Relaxed structures from a DFT study of CCHO adsorbed on Ir(111)

They can include metastable forms and reference structures, such as a clean host or a free molecule. Learned potentials proposed many of the starting structures, and made any amorphous part.

A slab (C2HIr96O), relaxed in rev-vdW-DF2 with the first 64 atoms held:
100
Lattice="10.9144 0 0 -5.4572 9.4522 0 0 0 27.5" pbc="T T F"
Ir 1.364 0.788 6
Ir 4.093 0.788 6
Ir 6.822 0.788 6
Ir 9.55 0.788 6
Ir 0 3.151 6
Ir 2.729 3.151 6
Ir 5.457 3.151 6
Ir 8.186 3.151 6
Ir -1.364 5.514 6
Ir 1.364 5.514 6
Ir 4.093 5.514 6
Ir 6.822 5.514 6
Ir -2.729 7.877 6
Ir 0 7.877 6
Ir 2.729 7.877 6
Ir 5.457 7.877 6
Ir 0 0 8.228
Ir 2.729 0 8.228
Ir 5.457 0 8.228
Ir 8.186 0 8.228
Ir -1.364 2.363 8.228
Ir 1.364 2.363 8.228
Ir 4.093 2.363 8.228
Ir 6.822 2.363 8.228
Ir -2.729 4.726 8.228
Ir 0 4.726 8.228
Ir 2.729 4.726 8.228
Ir 5.457 4.726 8.228
Ir -4.093 7.089 8.228
Ir -1.364 7.089 8.228
Ir 1.364 7.089 8.228
Ir 4.093 7.089 8.228
Ir 0 1.575 10.456
Ir 2.729 1.575 10.456
Ir 5.457 1.575 10.456
Ir 8.186 1.575 10.456
Ir -1.364 3.938 10.456
Ir 1.364 3.938 10.456
Ir 4.093 3.938 10.456
Ir 6.822 3.938 10.456
Ir -2.729 6.301 10.456
Ir 0 6.301 10.456
Ir 2.729 6.301 10.456
Ir 5.457 6.301 10.456
Ir -4.093 8.665 10.456
Ir -1.364 8.665 10.456
Ir 1.364 8.665 10.456
Ir 4.093 8.665 10.456
Ir 1.364 0.788 12.684
Ir 4.093 0.788 12.684
Ir 6.822 0.788 12.684
Ir 9.55 0.788 12.684
Ir 0 3.151 12.684
Ir 2.729 3.151 12.684
Ir 5.457 3.151 12.684
Ir 8.186 3.151 12.684
Ir -1.364 5.514 12.684
Ir 1.364 5.514 12.684
Ir 4.093 5.514 12.684
Ir 6.822 5.514 12.684
Ir -2.729 7.877 12.684
Ir 0 7.877 12.684
Ir 2.729 7.877 12.684
Ir 5.457 7.877 12.684
Ir -1.361 2.364 14.896
Ir 1.369 2.363 14.907
Ir 4.097 2.357 14.897
Ir 6.821 2.363 14.902
Ir -2.712 4.73 14.908
Ir -0.001 4.732 14.9
Ir 2.732 4.724 14.896
Ir 5.464 4.725 14.897
Ir -4.08 7.091 14.906
Ir -1.361 7.087 14.883
Ir 1.359 7.087 14.9
Ir 4.095 7.085 14.907
Ir -5.453 9.45 14.897
Ir -2.724 9.44 14.906
Ir 0.005 9.436 14.908
Ir 2.729 9.449 14.896
Ir 0.009 1.57 17.083
Ir 2.745 1.573 17.084
Ir 5.466 1.569 17.084
Ir 8.195 1.57 17.081
Ir -1.349 3.891 17.079
Ir 1.378 3.935 17.087
Ir 4.107 3.931 17.08
Ir 6.832 3.934 17.084
Ir 2.738 6.291 17.087
Ir 5.468 6.288 17.084
Ir -4.121 8.681 17.082
Ir 1.413 8.675 17.079
Ir 4.103 8.659 17.083
Ir -2.766 6.272 17.156
Ir 0.063 6.265 17.167
Ir -1.358 8.711 17.156
C -1.354 7.084 18.359
C -1.434 7.135 19.849
H -2.342 7.652 20.241
O -0.585 6.657 20.571

A slab (C2HIr96O), relaxed in rev-vdW-DF2 with the first 64 atoms held:
100
Lattice="10.9144 0 0 -5.4572 9.4522 0 0 0 27.5" pbc="T T F"
Ir 1.364 0.788 6
Ir 4.093 0.788 6
Ir 6.822 0.788 6
Ir 9.55 0.788 6
Ir 0 3.151 6
Ir 2.729 3.151 6
Ir 5.457 3.151 6
Ir 8.186 3.151 6
Ir -1.364 5.514 6
Ir 1.364 5.514 6
Ir 4.093 5.514 6
Ir 6.822 5.514 6
Ir -2.729 7.877 6
Ir 0 7.877 6
Ir 2.729 7.877 6
Ir 5.457 7.877 6
Ir 0 0 8.228
Ir 2.729 0 8.228
Ir 5.457 0 8.228
Ir 8.186 0 8.228
Ir -1.364 2.363 8.228
Ir 1.364 2.363 8.228
Ir 4.093 2.363 8.228
Ir 6.822 2.363 8.228
Ir -2.729 4.726 8.228
Ir 0 4.726 8.228
Ir 2.729 4.726 8.228
Ir 5.457 4.726 8.228
Ir -4.093 7.089 8.228
Ir -1.364 7.089 8.228
Ir 1.364 7.089 8.228
Ir 4.093 7.089 8.228
Ir 0 1.575 10.456
Ir 2.729 1.575 10.456
Ir 5.457 1.575 10.456
Ir 8.186 1.575 10.456
Ir -1.364 3.938 10.456
Ir 1.364 3.938 10.456
Ir 4.093 3.938 10.456
Ir 6.822 3.938 10.456
Ir -2.729 6.301 10.456
Ir 0 6.301 10.456
Ir 2.729 6.301 10.456
Ir 5.457 6.301 10.456
Ir -4.093 8.665 10.456
Ir -1.364 8.665 10.456
Ir 1.364 8.665 10.456
Ir 4.093 8.665 10.456
Ir 1.364 0.788 12.684
Ir 4.093 0.788 12.684
Ir 6.822 0.788 12.684
Ir 9.55 0.788 12.684
Ir 0 3.151 12.684
Ir 2.729 3.151 12.684
Ir 5.457 3.151 12.684
Ir 8.186 3.151 12.684
Ir -1.364 5.514 12.684
Ir 1.364 5.514 12.684
Ir 4.093 5.514 12.684
Ir 6.822 5.514 12.684
Ir -2.729 7.877 12.684
Ir 0 7.877 12.684
Ir 2.729 7.877 12.684
Ir 5.457 7.877 12.684
Ir 0.014 0.006 14.897
Ir 2.744 0.016 14.916
Ir -1.359 2.361 14.908
Ir 1.387 2.36 14.913
Ir 4.1 2.361 14.879
Ir 6.819 2.369 14.913
Ir -0.005 4.717 14.901
Ir 2.727 4.723 14.896
Ir 5.458 4.719 14.908
Ir -4.09 7.09 14.904
Ir -1.371 7.08 14.893
Ir 1.361 7.084 14.898
Ir 4.096 7.089 14.892
Ir -0.007 9.44 14.875
Ir 2.732 9.45 14.891
Ir 8.154 4.705 14.95
Ir 5.563 1.481 17.095
Ir 8.225 1.549 17.082
Ir 0.038 1.568 17.091
Ir -1.352 3.927 17.09
Ir 1.338 3.958 17.078
Ir 4.074 4.01 17.101
Ir -2.724 6.3 17.084
Ir 0.007 6.291 17.08
Ir 2.735 6.315 17.073
Ir 5.468 6.345 17.069
Ir -1.351 8.61 17.076
Ir 1.383 8.639 17.082
Ir -4.067 8.682 17.088
Ir 4.113 8.666 17.077
Ir 2.753 1.574 17.237
Ir 6.836 3.927 17.224
C 4.296 2.356 18.337
C 4.779 3.466 19.159
O 6.073 3.778 19.176
H 4.182 3.861 19.992

A slab (C2HIr96O), relaxed in rev-vdW-DF2 with the first 64 atoms held:
100
Lattice="10.9144 0 0 -5.4572 9.4522 0 0 0 27.5" pbc="T T F"
Ir 1.364 0.788 6
Ir 4.093 0.788 6
Ir 6.822 0.788 6
Ir 9.55 0.788 6
Ir 0 3.151 6
Ir 2.729 3.151 6
Ir 5.457 3.151 6
Ir 8.186 3.151 6
Ir -1.364 5.514 6
Ir 1.364 5.514 6
Ir 4.093 5.514 6
Ir 6.822 5.514 6
Ir -2.729 7.877 6
Ir 0 7.877 6
Ir 2.729 7.877 6
Ir 5.457 7.877 6
Ir 0 0 8.228
Ir 2.729 0 8.228
Ir 5.457 0 8.228
Ir 8.186 0 8.228
Ir -1.364 2.363 8.228
Ir 1.364 2.363 8.228
Ir 4.093 2.363 8.228
Ir 6.822 2.363 8.228
Ir -2.729 4.726 8.228
Ir 0 4.726 8.228
Ir 2.729 4.726 8.228
Ir 5.457 4.726 8.228
Ir -4.093 7.089 8.228
Ir -1.364 7.089 8.228
Ir 1.364 7.089 8.228
Ir 4.093 7.089 8.228
Ir 0 1.575 10.456
Ir 2.729 1.575 10.456
Ir 5.457 1.575 10.456
Ir 8.186 1.575 10.456
Ir -1.364 3.938 10.456
Ir 1.364 3.938 10.456
Ir 4.093 3.938 10.456
Ir 6.822 3.938 10.456
Ir -2.729 6.301 10.456
Ir 0 6.301 10.456
Ir 2.729 6.301 10.456
Ir 5.457 6.301 10.456
Ir -4.093 8.665 10.456
Ir -1.364 8.665 10.456
Ir 1.364 8.665 10.456
Ir 4.093 8.665 10.456
Ir 1.364 0.788 12.684
Ir 4.093 0.788 12.684
Ir 6.822 0.788 12.684
Ir 9.55 0.788 12.684
Ir 0 3.151 12.684
Ir 2.729 3.151 12.684
Ir 5.457 3.151 12.684
Ir 8.186 3.151 12.684
Ir -1.364 5.514 12.684
Ir 1.364 5.514 12.684
Ir 4.093 5.514 12.684
Ir 6.822 5.514 12.684
Ir -2.729 7.877 12.684
Ir 0 7.877 12.684
Ir 2.729 7.877 12.684
Ir 5.457 7.877 12.684
Ir -1.36 2.357 14.897
Ir 1.364 2.363 14.902
Ir 4.096 2.364 14.896
Ir 6.826 2.363 14.907
Ir -2.725 4.724 14.896
Ir 0.007 4.725 14.897
Ir 2.746 4.73 14.908
Ir 5.456 4.732 14.9
Ir -1.362 7.085 14.907
Ir 1.377 7.091 14.906
Ir 4.097 7.087 14.883
Ir 6.816 7.087 14.9
Ir -2.728 9.449 14.896
Ir 0.004 9.45 14.897
Ir 2.734 9.44 14.906
Ir 5.462 9.436 14.908
Ir 0.009 1.569 17.084
Ir 2.738 1.57 17.081
Ir 5.467 1.57 17.083
Ir 8.203 1.573 17.084
Ir -1.351 3.931 17.08
Ir 1.374 3.934 17.084
Ir 4.108 3.891 17.079
Ir 6.835 3.935 17.087
Ir -2.719 6.291 17.087
Ir 0.01 6.288 17.084
Ir -4.044 8.675 17.079
Ir -1.355 8.659 17.083
Ir 1.336 8.681 17.082
Ir 2.692 6.272 17.156
Ir 5.521 6.265 17.167
Ir 4.1 8.711 17.156
C 4.103 7.084 18.359
C 4.023 7.135 19.849
H 3.115 7.653 20.241
O 4.87 6.655 20.572

A slab (C2HIr96O), relaxed in rev-vdW-DF2 with the first 64 atoms held:
100
Lattice="10.9144 0 0 -5.4572 9.4522 0 0 0 27.5" pbc="T T F"
Ir 1.364 0.788 6
Ir 4.093 0.788 6
Ir 6.822 0.788 6
Ir 9.55 0.788 6
Ir 0 3.151 6
Ir 2.729 3.151 6
Ir 5.457 3.151 6
Ir 8.186 3.151 6
Ir -1.364 5.514 6
Ir 1.364 5.514 6
Ir 4.093 5.514 6
Ir 6.822 5.514 6
Ir -2.729 7.877 6
Ir 0 7.877 6
Ir 2.729 7.877 6
Ir 5.457 7.877 6
Ir 0 0 8.228
Ir 2.729 0 8.228
Ir 5.457 0 8.228
Ir 8.186 0 8.228
Ir -1.364 2.363 8.228
Ir 1.364 2.363 8.228
Ir 4.093 2.363 8.228
Ir 6.822 2.363 8.228
Ir -2.729 4.726 8.228
Ir 0 4.726 8.228
Ir 2.729 4.726 8.228
Ir 5.457 4.726 8.228
Ir -4.093 7.089 8.228
Ir -1.364 7.089 8.228
Ir 1.364 7.089 8.228
Ir 4.093 7.089 8.228
Ir 0 1.575 10.456
Ir 2.729 1.575 10.456
Ir 5.457 1.575 10.456
Ir 8.186 1.575 10.456
Ir -1.364 3.938 10.456
Ir 1.364 3.938 10.456
Ir 4.093 3.938 10.456
Ir 6.822 3.938 10.456
Ir -2.729 6.301 10.456
Ir 0 6.301 10.456
Ir 2.729 6.301 10.456
Ir 5.457 6.301 10.456
Ir -4.093 8.665 10.456
Ir -1.364 8.665 10.456
Ir 1.364 8.665 10.456
Ir 4.093 8.665 10.456
Ir 1.364 0.788 12.684
Ir 4.093 0.788 12.684
Ir 6.822 0.788 12.684
Ir 9.55 0.788 12.684
Ir 0 3.151 12.684
Ir 2.729 3.151 12.684
Ir 5.457 3.151 12.684
Ir 8.186 3.151 12.684
Ir -1.364 5.514 12.684
Ir 1.364 5.514 12.684
Ir 4.093 5.514 12.684
Ir 6.822 5.514 12.684
Ir -2.729 7.877 12.684
Ir 0 7.877 12.684
Ir 2.729 7.877 12.684
Ir 5.457 7.877 12.684
Ir -1.354 2.36 14.892
Ir 1.374 2.362 14.893
Ir 4.114 2.365 14.921
Ir 6.83 2.362 14.901
Ir -2.723 4.724 14.897
Ir 0.002 4.731 14.898
Ir 2.727 4.743 14.874
Ir 5.458 4.722 14.877
Ir -1.365 7.097 14.895
Ir 1.364 7.101 14.896
Ir 4.105 7.072 14.909
Ir 6.812 7.066 14.923
Ir -2.728 9.45 14.903
Ir 2.734 9.449 14.908
Ir 5.464 9.437 14.897
Ir 5.465 0.038 14.953
Ir 8.248 1.539 17.069
Ir 0.02 1.558 17.077
Ir 2.715 1.557 17.084
Ir -1.328 3.929 17.077
Ir 1.362 3.93 17.078
Ir 3.992 3.912 17.095
Ir 6.922 3.905 17.097
Ir -2.678 6.309 17.083
Ir 0.007 6.301 17.079
Ir 2.695 6.322 17.071
Ir -4.089 8.636 17.089
Ir 4.124 8.632 17.09
Ir -1.363 8.662 17.086
Ir 1.381 8.659 17.088
Ir 5.472 1.571 17.218
Ir 5.469 6.28 17.239
C 5.394 4.551 18.341
O 5.727 2.301 19.175
C 6.106 3.575 19.166
H 6.752 3.888 19.997

A slab (C2HIr96O), relaxed in rev-vdW-DF2 with the first 64 atoms held:
100
Lattice="10.9144 0 0 -5.4572 9.4522 0 0 0 27.5" pbc="T T F"
Ir 1.364 0.788 6
Ir 4.093 0.788 6
Ir 6.822 0.788 6
Ir 9.55 0.788 6
Ir 0 3.151 6
Ir 2.729 3.151 6
Ir 5.457 3.151 6
Ir 8.186 3.151 6
Ir -1.364 5.514 6
Ir 1.364 5.514 6
Ir 4.093 5.514 6
Ir 6.822 5.514 6
Ir -2.729 7.877 6
Ir 0 7.877 6
Ir 2.729 7.877 6
Ir 5.457 7.877 6
Ir 0 0 8.228
Ir 2.729 0 8.228
Ir 5.457 0 8.228
Ir 8.186 0 8.228
Ir -1.364 2.363 8.228
Ir 1.364 2.363 8.228
Ir 4.093 2.363 8.228
Ir 6.822 2.363 8.228
Ir -2.729 4.726 8.228
Ir 0 4.726 8.228
Ir 2.729 4.726 8.228
Ir 5.457 4.726 8.228
Ir -4.093 7.089 8.228
Ir -1.364 7.089 8.228
Ir 1.364 7.089 8.228
Ir 4.093 7.089 8.228
Ir 0 1.575 10.456
Ir 2.729 1.575 10.456
Ir 5.457 1.575 10.456
Ir 8.186 1.575 10.456
Ir -1.364 3.938 10.456
Ir 1.364 3.938 10.456
Ir 4.093 3.938 10.456
Ir 6.822 3.938 10.456
Ir -2.729 6.301 10.456
Ir 0 6.301 10.456
Ir 2.729 6.301 10.456
Ir 5.457 6.301 10.456
Ir -4.093 8.665 10.456
Ir -1.364 8.665 10.456
Ir 1.364 8.665 10.456
Ir 4.093 8.665 10.456
Ir 1.364 0.788 12.684
Ir 4.093 0.788 12.684
Ir 6.822 0.788 12.684
Ir 9.55 0.788 12.684
Ir 0 3.151 12.684
Ir 2.729 3.151 12.684
Ir 5.457 3.151 12.684
Ir 8.186 3.151 12.684
Ir -1.364 5.514 12.684
Ir 1.364 5.514 12.684
Ir 4.093 5.514 12.684
Ir 6.822 5.514 12.684
Ir -2.729 7.877 12.684
Ir 0 7.877 12.684
Ir 2.729 7.877 12.684
Ir 5.457 7.877 12.684
Ir 0.003 0.001 14.891
Ir 5.467 0.009 14.869
Ir 8.188 0.006 14.897
Ir 1.387 2.335 14.933
Ir 4.071 2.337 14.944
Ir -1.363 2.37 14.9
Ir 6.814 2.371 14.9
Ir -2.727 4.746 14.907
Ir 0 4.717 14.906
Ir 2.73 4.713 14.896
Ir 5.46 4.723 14.904
Ir -4.079 7.086 14.904
Ir -1.359 7.082 14.895
Ir 1.369 7.089 14.895
Ir 4.099 7.088 14.897
Ir -2.717 9.434 14.89
Ir -0.04 1.587 17.066
Ir 5.478 1.561 17.076
Ir 8.181 1.581 17.079
Ir 1.371 3.927 17.087
Ir 4.099 3.928 17.085
Ir -1.378 3.961 17.085
Ir 6.833 3.955 17.082
Ir 0.059 6.256 17.082
Ir 2.74 6.289 17.077
Ir 5.419 6.271 17.088
Ir -1.254 8.618 17.104
Ir -4.198 8.679 17.129
Ir 1.375 8.668 17.074
Ir 4.074 8.661 17.074
Ir 2.723 1.545 17.21
Ir -2.733 6.318 17.259
C -2.631 8.022 18.386
O 2.493 0.838 19.166
C -3.349 9.011 19.174
H -3.996 8.718 20.013
